Relaxed point defects in Li3Ga4SbTe6 (R3)

Each is one defect in a periodic cell, named by the atoms that it adds and removes. Nearby atoms may have rearranged, and its site needn't be the most stable one. Unless it was free, the lattice is the bulk crystal's, which may come from another functional.

One interstitial Te atom (Ga16Li12Sb4Te25, charge -1, atomic moments summing to 0.6 μB), loosely relaxed in r2SCAN:
57
Lattice="-5.7829 -10.0162 0 5.7829 -10.0162 0 0 -6.6775 14.3493" pbc="T T T"
Ga -1.689 -11.368 0.003
Ga 5.627 -10.046 0.05
Te -0.874 -15.744 2.613
Te 2.479 -12.815 2.603
Te -1.643 -11.352 2.63
Sb -0.12 -20.046 2.68
Te 1.62 -8.474 2.675
Te -2.388 -7.094 2.657
Te 0.75 -4.363 2.695
Ga -3.306 -9.446 3.243
Ga -1.724 -18.045 3.566
Li 1.653 -15.228 3.553
Li -2.53 -13.784 3.57
Ga 4.926 -12.483 3.569
Li 0.846 -10.864 3.63
Ga 0.012 -6.685 3.725
Te 1.595 -19.765 5.636
Te -1.778 -17.977 6.209
Te 4.977 -12.609 6.214
Te 1.53 -15.244 6.288
Te -2.372 -13.721 6.298
Te 0.952 -11.086 6.351
Sb 0.004 -6.66 6.39
Ga -3.282 -16.023 7.121
Ga 3.969 -14.836 7.142
Li 3.484 -10.524 7.102
Li 0.761 -17.66 7.205
Ga 0.034 -13.356 7.375
Li -4.161 -12.035 7.417
Ga -0.226 -9.058 7.525
Te -2.649 -9.705 8.007
Te -3.27 -16.13 9.764
Te 3.97 -14.855 9.776
Te 3.447 -10.576 9.823
Te 0.64 -17.742 9.954
Sb -0.051 -13.278 10.016
Te 1.459 -22.122 10.177
Te -0.153 -8.867 10.158
Li 3.321 -17.432 10.496
Ga -1.739 -11.17 10.534
Ga 2.509 -12.855 10.7
Ga -0.853 -15.737 10.753
Ga -0.013 -20.136 10.932
Li -5.162 -14.524 10.864
Li -3.453 -18.497 10.995
Te 3.287 -17.215 13.299
Te 2.478 -12.853 13.349
Te -1.708 -11.345 13.299
Te -0.896 -15.726 13.402
Te 0.712 -24.413 13.543
Sb -0.048 -20.024 13.579
Te -4.158 -18.515 13.59
Ga -0.886 -22.469 14.319
Ga 2.525 -19.521 14.296
Li 1.664 -15.27 14.271
Li -2.53 -13.745 14.271
Li 0.76 -10.956 14.312

One interstitial Sb atom (Ga16Li12Sb5Te24, charge +1), loosely relaxed in r2SCAN:
57
Lattice="-5.7829 -10.0162 0 5.7829 -10.0162 0 0 -6.6775 14.3493" pbc="T T T"
Ga -5.681 -9.981 0.139
Te -0.937 -12.215 2.026
Te -0.676 -16.01 2.51
Te 2.739 -12.862 2.528
Te 1.623 -8.452 2.665
Te -2.295 -7.03 2.691
Te 0.975 -4.386 2.718
Sb 0.108 -20.025 2.813
Li 1.063 -10.939 3.369
Ga -1.704 -18.179 3.539
Li 1.73 -15.163 3.489
Ga 5.15 -12.501 3.493
Li -2.277 -14.212 3.633
Ga 0.087 -6.63 3.768
Ga -3.348 -9.047 3.869
Sb -2.185 -11.327 4.28
Te 4.966 -12.39 6.122
Te 0.11 -10.934 6.087
Te -1.777 -18.213 6.2
Te 1.575 -14.947 6.196
Te -2.509 -14.115 6.377
Sb -0.083 -6.614 6.414
Te 2.103 -19.122 6.509
Li 3.051 -10.64 6.9
Li -4.031 -11.85 6.951
Ga 4.043 -14.635 7.106
Li 0.474 -17.146 7.305
Ga -3.314 -16.39 7.315
Ga -0.181 -13.387 7.341
Ga -1.192 -8.857 7.268
Te 4.079 -14.736 9.729
Te -4.106 -11.875 9.684
Te 3.372 -10.552 9.68
Te -0.821 -9.067 9.836
Te 0.76 -17.646 9.934
Te -3.318 -16.313 9.923
Sb -0.027 -13.325 9.963
Li -4.965 -14.263 10.627
Ga 0.03 -20.097 10.651
Ga 2.554 -12.826 10.666
Ga -1.732 -11.383 10.684
Li 3.299 -17.142 10.774
Ga -0.871 -15.773 10.757
Li 1.732 -8.727 10.798
Sb 0.088 -20.122 13.299
Te 2.531 -12.854 13.294
Te -1.64 -11.416 13.312
Te 0.811 -24.42 13.352
Te -0.818 -15.716 13.382
Te -4.135 -18.552 13.509
Te 3.473 -17.156 13.487
Ga -1.606 -18.119 13.964
Ga -0.793 -22.529 14.201
Ga 2.608 -19.51 14.226
Li 1.734 -15.249 14.276
Li -2.529 -13.814 14.301
Li 0.859 -10.979 14.334

One interstitial Sb atom (Ga16Li12Sb5Te24, charge +3), relaxed in r2SCAN:
57
Lattice="-5.7829 -10.0162 0 5.7829 -10.0162 0 0 -6.6775 14.3493" pbc="T T T"
Ga -0.023 -20.038 0.374
Te -0.803 -15.834 2.576
Te 2.513 -12.836 2.6
Te -1.739 -11.416 2.595
Te 1.595 -8.541 2.673
Te -2.424 -7.156 2.654
Te 0.797 -4.375 2.672
Sb -0.019 -20.042 2.969
Ga -1.777 -18.072 3.547
Li -2.47 -13.887 3.533
Ga 4.96 -12.539 3.546
Li 1.697 -15.248 3.554
Li 0.774 -10.95 3.55
Ga -3.209 -9.458 3.566
Ga -0.011 -6.692 3.603
Te -1.69 -18.077 6.18
Te 4.955 -12.459 6.175
Te -3.279 -9.515 6.195
Te 1.608 -15.165 6.292
Te -2.381 -13.855 6.274
Te 0.747 -11.058 6.286
Sb -0.018 -6.682 6.268
Ga -3.28 -16.177 6.999
Ga 4.084 -14.769 7.002
Li -4.083 -11.936 7.049
Li 3.272 -10.512 7.017
Ga -0.825 -9.106 7.005
Li 0.818 -17.597 7.085
Ga -0.004 -13.361 7.298
Te -3.284 -16.149 9.739
Te 4.06 -14.821 9.737
Te 3.556 -10.734 9.734
Te -0.677 -9.13 9.737
Te 0.554 -17.71 9.809
Te -4.038 -11.6 9.769
Sb -0.009 -13.337 9.953
Li 3.041 -17.336 10.574
Li -4.909 -13.945 10.551
Li 2.02 -8.782 10.579
Ga -0.815 -15.739 10.804
Ga 2.514 -12.863 10.791
Ga -1.66 -11.402 10.802
Ga 0.009 -20.029 10.921
Sb 0.016 -6.671 11.441
Te -0.803 -15.745 13.403
Te 2.447 -12.825 13.388
Te -1.685 -11.442 13.402
Te 0.695 -24.422 13.462
Te -4.16 -18.455 13.471
Te 3.411 -17.223 13.473
Sb -0.016 -20.033 13.552
Ga -0.931 -22.44 14.321
Ga 2.531 -19.596 14.345
Ga -1.634 -18.027 14.335
Li 1.72 -15.235 14.318
Li -2.516 -13.881 14.296
Li 0.773 -10.895 14.322

One interstitial Sb atom (Ga16Li12Sb5Te24, charge -1), loosely relaxed in r2SCAN:
57
Lattice="-5.7829 -10.0162 0 5.7829 -10.0162 0 0 -6.6775 14.3493" pbc="T T T"
Ga -0.015 -19.994 0.107
Li -2.564 -7.099 0.064
Sb -1.43 -10.366 2.316
Te -0.606 -16.264 2.461
Te 2.819 -12.823 2.573
Te 1.499 -8.653 2.735
Te 0.977 -4.536 2.687
Sb 0.032 -20.092 2.79
Te -0.899 -13.007 2.767
Te -2.598 -6.885 2.851
Ga -1.822 -18.325 3.53
Ga -0.533 -2.562 3.469
Li 1.423 -14.838 3.609
Ga -3.379 -9.3 3.641
Li 0.952 -11.189 3.672
Ga -0.107 -6.732 3.674
Li -2.43 -14.785 3.913
Te 4.972 -12.444 6.109
Te -1.719 -18.045 6.183
Te 1.556 -15.086 6.288
Te 0.713 -10.944 6.332
Te -3.368 -9.44 6.269
Sb -0.055 -6.652 6.347
Te -2.473 -13.816 6.405
Ga 4.046 -14.701 7.079
Li 3.296 -10.495 7.105
Li 0.755 -17.508 7.166
Ga -3.304 -16.176 7.181
Li -4.157 -11.861 7.183
Ga -0.913 -9.056 7.163
Ga -0.037 -13.265 7.3
Te 4.088 -14.721 9.721
Te -2.34 -20.543 9.849
Te -3.301 -16.257 9.792
Te -0.866 -9.042 9.8
Te 1.617 -21.794 9.895
Te 0.733 -17.679 9.869
Sb -0.013 -13.275 9.917
Ga -0.839 -15.718 10.593
Li -4.953 -14.256 10.619
Li 3.239 -17.124 10.719
Ga 2.542 -12.82 10.695
Ga -1.719 -11.361 10.726
Li 1.69 -8.66 10.71
Ga 0.015 -19.991 11.024
Te -0.876 -15.592 13.177
Te 0.779 -24.411 13.334
Te 2.495 -12.884 13.329
Te -4.227 -18.506 13.434
Te 3.355 -17.127 13.449
Te -1.71 -11.363 13.365
Sb -0.088 -19.928 13.699
Ga -0.827 -22.501 14.215
Ga -1.802 -17.842 14.196
Ga 2.534 -19.46 14.314
Li 1.599 -15.26 14.328
Li 0.832 -10.941 14.313

One interstitial Sb atom (Ga16Li12Sb5Te24, charge -3), loosely relaxed in r2SCAN:
57
Lattice="-5.7829 -10.0162 0 5.7829 -10.0162 0 0 -6.6775 14.3493" pbc="T T T"
Ga 2.575 -12.904 0.078
Ga 5.742 -10.047 0.072
Li -2.599 -7.425 0.065
Te -0.801 -15.76 2.559
Te -1.672 -11.402 2.588
Te 1.635 -8.327 2.634
Te 0.719 -4.256 2.613
Sb -0.008 -19.99 2.721
Te 2.476 -12.803 2.703
Te -2.369 -7.201 2.706
Li 0.794 -10.746 3.354
Ga -1.693 -18.054 3.536
Li -2.528 -13.845 3.457
Li 1.726 -15.29 3.585
Ga 4.956 -12.381 3.577
Ga -3.256 -9.51 3.553
Ga 0.016 -6.552 3.766
Te 0.984 -11.532 5.879
Te -3.255 -9.775 6.072
Te -1.698 -18.12 6.168
Te -2.353 -13.984 6.152
Te 5.018 -12.406 6.204
Te 1.762 -15.566 6.29
Sb -0.05 -6.802 6.37
Ga 4.196 -14.77 7.021
Ga 0.132 -13.663 7.037
Ga -3.334 -16.217 7.072
Li -3.98 -12.083 7.127
Li 3.165 -10.538 7.11
Li 0.876 -17.978 7.175
Ga -1.789 -8.424 8.104
Sb 0.329 -10.114 8.345
Te -3.232 -16.13 9.707
Te 4.202 -14.72 9.704
Sb 0.115 -12.976 9.658
Te -2.171 -20.503 9.839
Te 0.76 -17.711 9.891
Te -3.981 -11.771 9.884
Ga -0.692 -15.541 10.561
Li -4.882 -14.207 10.645
Ga 2.642 -12.799 10.59
Li 1.885 -8.564 10.614
Li 3.273 -17.148 10.658
Ga 0.152 -20.042 10.94
Te -0.732 -9.135 10.987
Ga -1.651 -11.521 11.06
Te -0.789 -15.737 13.29
Te 2.522 -12.825 13.257
Te 0.708 -24.416 13.393
Te -4.048 -18.442 13.424
Sb 0.042 -20.013 13.584
Te 3.283 -17.18 13.56
Te -1.786 -11.659 13.696
Li 0.786 -10.874 14.189
Ga -0.832 -22.459 14.263
Ga -1.629 -18 14.321
Li 1.649 -15.163 14.295

One interstitial Sb atom (Ga16Li12Sb5Te24, charge +2, atomic moments summing to 0.5 μB), relaxed in r2SCAN:
57
Lattice="-5.7829 -10.0162 0 5.7829 -10.0162 0 0 -6.6775 14.3493" pbc="T T T"
Ga -0.9 -15.674 0.112
Ga -0.032 -19.893 0.327
Te 2.514 -12.828 2.531
Te -1.751 -11.386 2.56
Te 0.768 -4.357 2.646
Te -0.881 -15.713 2.725
Te 1.611 -8.501 2.69
Te -2.409 -7.135 2.666
Sb -0.045 -20.008 2.927
Li 1.694 -15.224 3.54
Ga 4.939 -12.51 3.524
Li 0.778 -10.945 3.461
Ga -3.243 -9.444 3.523
Ga -1.761 -18.032 3.586
Li -2.568 -13.785 3.624
Ga -0.005 -6.668 3.645
Te -3.287 -9.554 6.138
Te -1.685 -18.111 6.215
Te 4.942 -12.501 6.155
Te 0.775 -11.141 6.177
Te 1.622 -15.234 6.28
Te -2.4 -13.881 6.349
Sb -0.02 -6.745 6.302
Ga 4.089 -14.81 7.036
Li 3.263 -10.561 7.029
Ga -0.826 -9.231 6.959
Li 0.831 -17.65 7.116
Ga -3.287 -16.222 7.052
Li -4.117 -11.943 7.06
Ga 0.033 -13.408 7.281
Te -0.773 -9.284 9.604
Te 4.096 -14.823 9.747
Te 0.637 -17.772 9.845
Te -3.248 -16.197 9.772
Te -4.144 -11.752 9.78
Te 3.516 -10.712 9.753
Sb 0.028 -13.39 9.943
Li 3.171 -17.385 10.498
Li 1.845 -8.843 10.537
Ga -1.71 -11.491 10.675
Ga -0.767 -15.793 10.778
Li -4.933 -14.026 10.808
Ga 2.547 -12.881 10.809
Ga -0.001 -20.082 10.926
Sb 0.114 -6.691 11.437
Te -1.677 -11.389 13.299
Te 3.431 -17.152 13.405
Te -0.793 -15.685 13.384
Te 2.493 -12.776 13.42
Te -4.169 -18.382 13.484
Te 0.734 -24.23 13.629
Sb -0.016 -19.985 13.562
Ga 2.562 -19.529 14.265
Ga -1.628 -17.969 14.297
Li 1.738 -15.192 14.323
Li -2.465 -13.782 14.321
Li 0.768 -10.861 14.276

One interstitial Sb atom (Ga16Li12Sb5Te24, charge -2, atomic moments summing to 0.5 μB), loosely relaxed in r2SCAN:
57
Lattice="-5.7829 -10.0162 0 5.7829 -10.0162 0 0 -6.6775 14.3493" pbc="T T T"
Ga 2.588 -12.889 0.048
Ga 5.745 -10.02 0.072
Li -2.597 -7.372 0.066
Te -0.804 -15.76 2.561
Te -1.67 -11.384 2.573
Te 1.634 -8.353 2.633
Sb -0.015 -20.009 2.715
Te 2.484 -12.82 2.676
Te -2.371 -7.182 2.718
Te 0.731 -4.315 2.656
Li 0.799 -10.77 3.345
Ga -1.692 -18.062 3.519
Li -2.514 -13.832 3.463
Ga -3.27 -9.5 3.522
Li 1.714 -15.279 3.583
Ga 4.964 -12.416 3.558
Ga 0.012 -6.615 3.786
Te 1.047 -11.523 5.89
Te -3.262 -9.763 6.042
Te -1.702 -18.12 6.155
Te -2.296 -13.95 6.175
Te 5.064 -12.446 6.186
Te 1.771 -15.553 6.288
Sb -0.009 -6.798 6.406
Ga 4.205 -14.779 7.031
Li 0.848 -17.969 7.133
Ga -3.285 -16.19 7.055
Ga 0.182 -13.646 7.072
Li -3.957 -12.066 7.133
Li 3.274 -10.588 7.057
Ga -1.849 -8.356 8.058
Sb 0.164 -10.206 8.349
Te -3.269 -16.14 9.707
Te 4.206 -14.712 9.71
Te -2.242 -20.502 9.799
Sb 0.094 -13.187 9.76
Te 0.748 -17.675 9.862
Te -3.988 -11.727 9.878
Ga -0.797 -15.661 10.616
Ga 2.635 -12.814 10.612
Li 3.251 -17.107 10.687
Li -4.885 -14.17 10.653
Li 1.889 -8.563 10.706
Ga 0.1 -20.012 10.91
Ga -1.633 -11.495 11.018
Te -0.737 -9.083 10.969
Te -0.796 -15.716 13.303
Te 2.532 -12.801 13.265
Te 0.722 -24.397 13.394
Te -4.051 -18.437 13.457
Sb 0.044 -20.008 13.562
Te 3.29 -17.158 13.557
Te -1.751 -11.627 13.651
Li 0.806 -10.871 14.237
Ga -0.825 -22.451 14.267
Ga -1.623 -18.008 14.313
Li 1.66 -15.141 14.288

One interstitial Ga atom (Ga17Li12Sb4Te24, charge +3), relaxed in r2SCAN:
57
Lattice="-5.7829 -10.0162 0 5.7829 -10.0162 0 0 -6.6775 14.3493" pbc="T T T"
Ga -0.842 -15.88 0.007
Ga 2.559 -12.838 0.01
Ga -0.002 -20.032 0.119
Te -0.831 -15.789 2.621
Te 2.496 -12.893 2.622
Te -1.672 -11.41 2.611
Te 1.641 -8.507 2.706
Te -2.372 -7.174 2.691
Te 0.755 -4.387 2.686
Sb -0.094 -20.06 2.77
Ga -3.321 -9.504 3.196
Li 1.682 -15.295 3.535
Li -2.521 -13.861 3.511
Ga 4.938 -12.521 3.53
Li 0.853 -10.927 3.513
Ga -1.711 -18.054 3.555
Ga 0.046 -6.7 3.691
Te -1.668 -18.096 6.194
Te -2.354 -13.849 6.242
Te 4.951 -12.422 6.163
Te 0.843 -11.08 6.243
Te -3.218 -9.455 6.183
Te 1.64 -15.155 6.267
Sb 0.029 -6.609 6.341
Ga -0.652 -9.103 6.946
Li -4.093 -11.991 7.02
Ga -3.191 -16.165 7.069
Ga 4.074 -14.697 7.104
Li 3.326 -10.496 7.132
Li 0.757 -17.488 7.167
Ga 0.014 -13.36 7.255
Ga 2.336 -19.435 8.789
Te -3.297 -16.206 9.715
Te 4.102 -14.726 9.741
Te -0.938 -9.15 9.681
Te 1.619 -21.732 9.909
Sb 0.062 -13.337 9.916
Te 3.344 -10.522 9.869
Te 0.75 -17.765 10.074
Li -5.014 -14.381 10.74
Li 3.335 -17.077 10.825
Ga -1.013 -15.598 10.765
Ga 2.591 -12.856 10.792
Li 1.752 -8.533 10.815
Ga -1.613 -11.505 10.864
Ga -0.191 -20.055 11.105
Te -0.76 -15.88 13.335
Te 2.511 -12.886 13.392
Te -1.667 -11.432 13.443
Te 0.783 -24.408 13.46
Te -4.191 -18.528 13.484
Te 3.399 -17.217 13.478
Sb -0.018 -20.087 13.702
Ga -1.752 -18.128 14.315
Li 1.74 -15.282 14.338
Li -2.463 -13.918 14.289
Li 0.857 -10.946 14.329

Te in place of one Li atom (Ga16Li11Sb4Te25, charge +1), loosely relaxed in r2SCAN:
56
Lattice="-5.7829 -10.0162 0 5.7829 -10.0162 0 0 -6.6775 14.3493" pbc="T T T"
Ga -0.701 -15.861 0.078
Ga 2.572 -12.991 0.052
Ga -1.667 -11.545 0.075
Li -2.517 -7.15 0.096
Li 0.734 -4.345 0.179
Ga -5.636 -10.108 0.254
Te 2.473 -12.762 2.647
Te 1.596 -8.288 2.631
Te -0.799 -15.744 2.67
Te -1.652 -11.356 2.675
Te -2.397 -7.126 2.775
Te 0.719 -4.315 2.841
Sb -0.042 -20.001 2.872
Li 0.855 -10.716 3.514
Ga -1.777 -18.026 3.569
Li 1.718 -15.189 3.621
Li -2.504 -13.8 3.554
Ga 4.919 -12.424 3.633
Ga -3.257 -9.453 3.583
Ga -0.011 -6.655 3.833
Te -1.702 -18.068 6.197
Te -3.286 -9.54 6.208
Te 1.621 -15.175 6.34
Te -2.389 -13.856 6.282
Te 4.911 -12.392 6.258
Te 0.755 -11.053 6.251
Sb -0.04 -6.669 6.449
Li 0.813 -17.623 7.132
Ga -3.267 -16.168 7.113
Li -4.097 -11.946 7.139
Li 3.231 -10.458 7.143
Ga -0.836 -9.16 7.113
Ga 4.068 -14.705 7.159
Ga -0.004 -13.35 7.299
Te -3.352 -16.209 9.739
Te -0.827 -9.133 9.742
Te 4.105 -14.711 9.804
Te 0.709 -17.753 9.873
Te -4.17 -11.845 9.885
Te 3.37 -10.472 9.874
Sb -0.037 -13.363 9.967
Li 3.242 -17.165 10.53
Ga -0.917 -15.834 10.606
Ga 2.524 -12.807 10.645
Ga -1.721 -11.399 10.716
Li -4.959 -14.261 10.765
Li 1.661 -8.58 10.786
Ga -0.012 -20.071 10.889
Te 3.791 -17.616 13.215
Te -1.111 -15.855 13.273
Te 1.824 -15.492 13.291
Te 2.598 -12.696 13.332
Te -1.648 -11.505 13.373
Te 0.791 -24.482 13.504
Te -4.076 -18.667 13.549
Sb 0.047 -20.091 13.558

Te in place of one Li atom (Ga16Li11Sb4Te25, charge -1), loosely relaxed in r2SCAN:
56
Lattice="-5.7829 -10.0162 0 5.7829 -10.0162 0 0 -6.6775 14.3493" pbc="T T T"
Ga -5.695 -10.097 0.103
Te 2.322 -9.202 1.446
Te -1.015 -15.816 2.495
Te -1.53 -11.413 2.527
Te 2.54 -13.071 2.562
Te -2.64 -7.132 2.605
Te 0.735 -4.37 2.657
Sb 0.113 -20.092 2.762
Ga -1.741 -18.201 3.321
Li 1.024 -10.951 3.279
Li -2.522 -13.799 3.52
Ga 4.949 -12.474 3.481
Ga -3.129 -9.564 3.487
Li 1.431 -15.34 3.596
Ga -0.46 -6.367 3.815
Te 1.204 -8.284 3.862
Te -1.552 -18.053 6.101
Te 4.949 -12.39 6.134
Te -3.212 -9.522 6.12
Te -2.371 -13.849 6.245
Te 0.758 -11.082 6.232
Te 1.627 -15.122 6.317
Sb -0.1 -6.518 6.473
Li 0.91 -17.604 7.108
Ga -3.197 -16.201 7.054
Li -4.077 -11.913 7.079
Li 3.289 -10.426 7.067
Ga -0.784 -9.09 7.075
Ga 4.026 -14.596 7.234
Ga -0.008 -13.327 7.33
Te -3.288 -16.178 9.706
Te -0.859 -9.073 9.731
Te 1.593 -21.824 9.818
Te 0.738 -17.703 9.828
Te 4.05 -14.598 9.832
Te 3.367 -10.431 9.808
Sb -0.037 -13.338 9.959
Li 3.251 -17.097 10.609
Ga -0.867 -15.803 10.713
Li -4.959 -14.248 10.7
Ga -1.731 -11.385 10.657
Li 1.659 -8.536 10.701
Ga -0.019 -20.011 10.848
Ga 2.478 -12.698 10.754
Te 3.519 -17.36 13.342
Te -0.678 -15.817 13.315
Te 2.458 -13.01 13.314
Te -1.647 -11.493 13.292
Te 0.753 -24.445 13.432
Te -4.074 -18.561 13.428
Sb 0.007 -20.085 13.497
Ga -0.914 -22.529 14.207
Ga -1.622 -18.065 14.236
Li -2.454 -13.955 14.207
Li 0.873 -11 14.248
Ga 2.583 -19.641 14.274

Te in place of one Li atom (Ga16Li11Sb4Te25, charge -3), loosely relaxed in r2SCAN:
56
Lattice="-5.7829 -10.0162 0 5.7829 -10.0162 0 0 -6.6775 14.3493" pbc="T T T"
Ga -1.255 -11.176 0.024
Ga -5.347 -10.026 0.206
Li -2.776 -6.749 0.153
Te -0.834 -15.833 2.516
Te 1.628 -8.292 2.591
Te 2.572 -12.938 2.651
Te 0.757 -4.34 2.701
Sb 0.023 -20.001 2.836
Te -1.708 -11.401 2.763
Te -2.399 -7.198 2.813
Li 0.899 -10.827 3.148
Ga -1.728 -18.044 3.547
Li -2.478 -13.89 3.495
Ga 4.967 -12.441 3.549
Li 1.645 -15.291 3.579
Ga -3.233 -9.53 3.689
Ga 0.019 -6.64 3.772
Te 0.76 -10.978 6.127
Te -1.717 -18.09 6.207
Te -2.411 -13.871 6.227
Te 4.944 -12.414 6.211
Te 1.59 -15.172 6.312
Te -3.318 -9.478 6.325
Sb -0.04 -6.661 6.408
Ga -3.272 -16.175 7.147
Ga 4.054 -14.709 7.156
Ga 0 -13.263 7.218
Li -4.081 -11.94 7.178
Li 3.223 -10.514 7.219
Ga -0.828 -9.15 7.163
Li 0.747 -17.572 7.32
Te -3.342 -16.211 9.746
Te 4.068 -14.685 9.783
Sb -0.062 -13.302 9.849
Te -0.861 -9.054 9.777
Te 1.607 -21.807 9.899
Te 3.342 -10.517 9.97
Te 0.628 -17.719 10.052
Ga -0.944 -15.678 10.75
Li -4.951 -14.253 10.748
Li 3.172 -17.059 10.813
Ga 2.431 -12.836 10.791
Ga -1.715 -11.387 10.758
Li 1.642 -8.559 10.888
Ga -0.054 -20.105 11.134
Te 4.299 -17.615 13.202
Te -1.304 -15.185 13.203
Te 2.225 -13.332 13.343
Te -1.573 -11.401 13.373
Te 0.803 -24.399 13.476
Te -3.71 -18.503 13.588
Sb -0.102 -20.46 13.728
Te 1.259 -17.271 14.01
Ga -1.129 -22.808 14.154
Li 1.012 -10.976 14.234
Ga 2.468 -19.559 14.294

Te in place of one Li atom (Ga16Li11Sb4Te25, charge -2, atomic moments summing to 0.6 μB), loosely relaxed in r2SCAN:
56
Lattice="-5.7829 -10.0162 0 5.7829 -10.0162 0 0 -6.6775 14.3493" pbc="T T T"
Li -2.739 -6.954 0.128
Ga -5.319 -9.94 0.299
Te -0.851 -15.797 2.535
Te 2.538 -12.856 2.645
Te 1.619 -8.347 2.572
Te -1.592 -11.324 2.683
Te 0.764 -4.322 2.697
Te -2.388 -7.146 2.8
Sb 0.047 -19.977 2.898
Ga -1.751 -18.029 3.539
Li -2.458 -13.794 3.465
Li 0.916 -10.792 3.507
Li 1.652 -15.235 3.552
Ga 4.964 -12.437 3.551
Ga -3.174 -9.496 3.658
Ga 0.046 -6.646 3.749
Te -1.743 -18.076 6.191
Te -2.414 -13.855 6.217
Te 4.926 -12.426 6.216
Te 1.58 -15.16 6.284
Te 0.764 -10.98 6.267
Te -3.29 -9.496 6.287
Sb -0.052 -6.651 6.398
Ga -3.29 -16.157 7.137
Li 0.753 -17.588 7.186
Ga 4.026 -14.719 7.169
Ga -0.025 -13.302 7.25
Li -4.095 -11.94 7.152
Li 3.264 -10.499 7.229
Ga -0.843 -9.117 7.198
Te -3.38 -16.215 9.75
Te 4.003 -14.747 9.808
Te -0.929 -9.058 9.814
Te 1.565 -21.84 9.878
Te 0.588 -17.746 9.91
Sb -0.087 -13.331 9.877
Te 3.3 -10.532 9.967
Ga -0.96 -15.739 10.7
Li -5.029 -14.271 10.728
Ga -1.76 -11.412 10.739
Ga 2.42 -12.855 10.8
Li 1.605 -8.571 10.888
Ga -0.08 -20.09 11.024
Li 3.035 -17.106 10.988
Te -1.13 -15.334 13.239
Te 4.441 -17.781 13.303
Te 2.242 -13.217 13.377
Te -1.634 -11.506 13.366
Te 0.742 -24.356 13.456
Sb -0.086 -20.378 13.643
Te -3.735 -18.453 13.599
Te 1.561 -17.217 13.771
Ga -1.132 -22.707 14.216
Li 0.929 -10.908 14.238
Ga 2.467 -19.645 14.323
Ga -1.18 -17.892 14.303

Te in place of one Ga atom (Ga15Li12Sb4Te25, charge +3), relaxed in r2SCAN:
56
Lattice="-5.7829 -10.0162 0 5.7829 -10.0162 0 0 -6.6775 14.3493" pbc="T T T"
Te -1.597 -11.547 2.421
Te -0.83 -15.818 2.5
Sb -0.199 -20.141 2.609
Te 2.451 -12.959 2.567
Te 1.637 -8.562 2.662
Te -2.366 -7.214 2.74
Te 0.639 -4.543 2.657
Li -2.598 -13.976 3.412
Ga 4.881 -12.634 3.527
Ga -1.725 -18.042 3.551
Li 1.597 -15.32 3.625
Li 0.871 -10.965 3.601
Te -3.252 -9.677 3.68
Ga 0.089 -6.829 3.854
Te -2.333 -14.029 6.115
Te 4.852 -12.486 6.126
Te -1.681 -18.192 6.169
Te 1.584 -15.271 6.329
Te 0.61 -11.065 6.304
Sb -0.066 -6.766 6.471
Li 3.17 -10.566 7.025
Ga -3.219 -16.273 7.119
Ga 4.021 -14.777 7.117
Li -4.247 -12.566 7.149
Te -3.436 -9.906 7.2
Li 0.717 -17.634 7.339
Ga -0.036 -13.42 7.287
Ga -0.813 -9.183 7.438
Te 1.874 -21.26 9.677
Te -2.304 -20.441 9.746
Te -3.268 -16.004 9.743
Te 4.193 -14.633 9.735
Sb 0.059 -13.25 9.927
Te 0.771 -17.443 10.008
Te -0.567 -8.884 10.002
Li -4.882 -13.973 10.51
Li -3.8 -18.443 10.738
Ga 2.62 -12.74 10.651
Li 3.357 -17.029 10.778
Ga -0.882 -15.59 10.771
Ga -1.405 -11.199 10.771
Ga -0.06 -19.738 10.881
Te 0.757 -24.365 13.3
Te 2.491 -12.83 13.271
Te -4.171 -18.582 13.421
Te -0.889 -15.688 13.396
Te -1.754 -11.436 13.35
Sb 0.008 -20.045 13.517
Te 3.374 -17.162 13.511
Ga -1.718 -18.047 14.096
Ga -0.874 -22.523 14.211
Ga 2.548 -19.502 14.287
Ga -5.723 -16.675 14.28
Li 1.664 -15.204 14.263
Li -2.61 -13.847 14.314
Li 0.772 -10.99 14.283

Te in place of one Ga atom (Ga15Li12Sb4Te25, charge +2, atomic moments summing to 0.6 μB), relaxed in r2SCAN:
56
Lattice="-5.7829 -10.0162 0 5.7829 -10.0162 0 0 -6.6775 14.3493" pbc="T T T"
Ga -5.74 -10.006 0.021
Te -1.486 -11.568 2.439
Te -0.841 -15.799 2.53
Te 2.494 -12.936 2.553
Sb -0.231 -20.084 2.698
Te 1.583 -8.49 2.676
Te -2.386 -6.987 2.721
Te 0.743 -4.409 2.68
Li -2.516 -13.904 3.489
Ga -1.783 -18.003 3.577
Ga 4.9 -12.582 3.555
Li 0.932 -10.936 3.587
Li 1.544 -15.216 3.682
Te -3.201 -9.546 3.681
Ga 0.057 -6.684 3.811
Te -1.712 -18.172 6.194
Te -2.333 -14.01 6.188
Te 4.852 -12.475 6.164
Te 0.659 -11.085 6.289
Te 1.595 -15.239 6.36
Sb -0.049 -6.729 6.441
Te -3.405 -9.76 6.715
Li -4.192 -12.363 7.066
Li 3.181 -10.559 7.099
Li 0.732 -17.631 7.239
Ga -3.238 -16.257 7.163
Ga 4.04 -14.774 7.16
Ga -0.024 -13.405 7.33
Ga -0.835 -9.175 7.283
Te -4.028 -11.524 9.701
Te -2.363 -20.465 9.812
Te -3.279 -16.089 9.786
Te 4.173 -14.663 9.78
Te 0.775 -17.576 9.939
Te -0.696 -8.991 9.884
Sb 0.022 -13.294 9.965
Li -4.879 -14.029 10.59
Li 3.333 -17.09 10.739
Ga -0.853 -15.7 10.74
Ga 2.584 -12.776 10.685
Ga -1.585 -11.294 10.719
Ga -0.011 -19.904 10.834
Li 1.827 -8.49 10.762
Te 2.502 -12.859 13.311
Te -1.708 -11.441 13.34
Te 0.775 -24.39 13.376
Te -0.846 -15.752 13.374
Sb 0.02 -20.073 13.487
Te -4.164 -18.562 13.47
Te 3.392 -17.191 13.481
Ga -1.683 -18.093 14.137
Ga -0.852 -22.521 14.238
Ga 2.558 -19.534 14.264
Li 1.692 -15.249 14.279
Li -2.539 -13.863 14.303
Li 0.795 -10.983 14.292
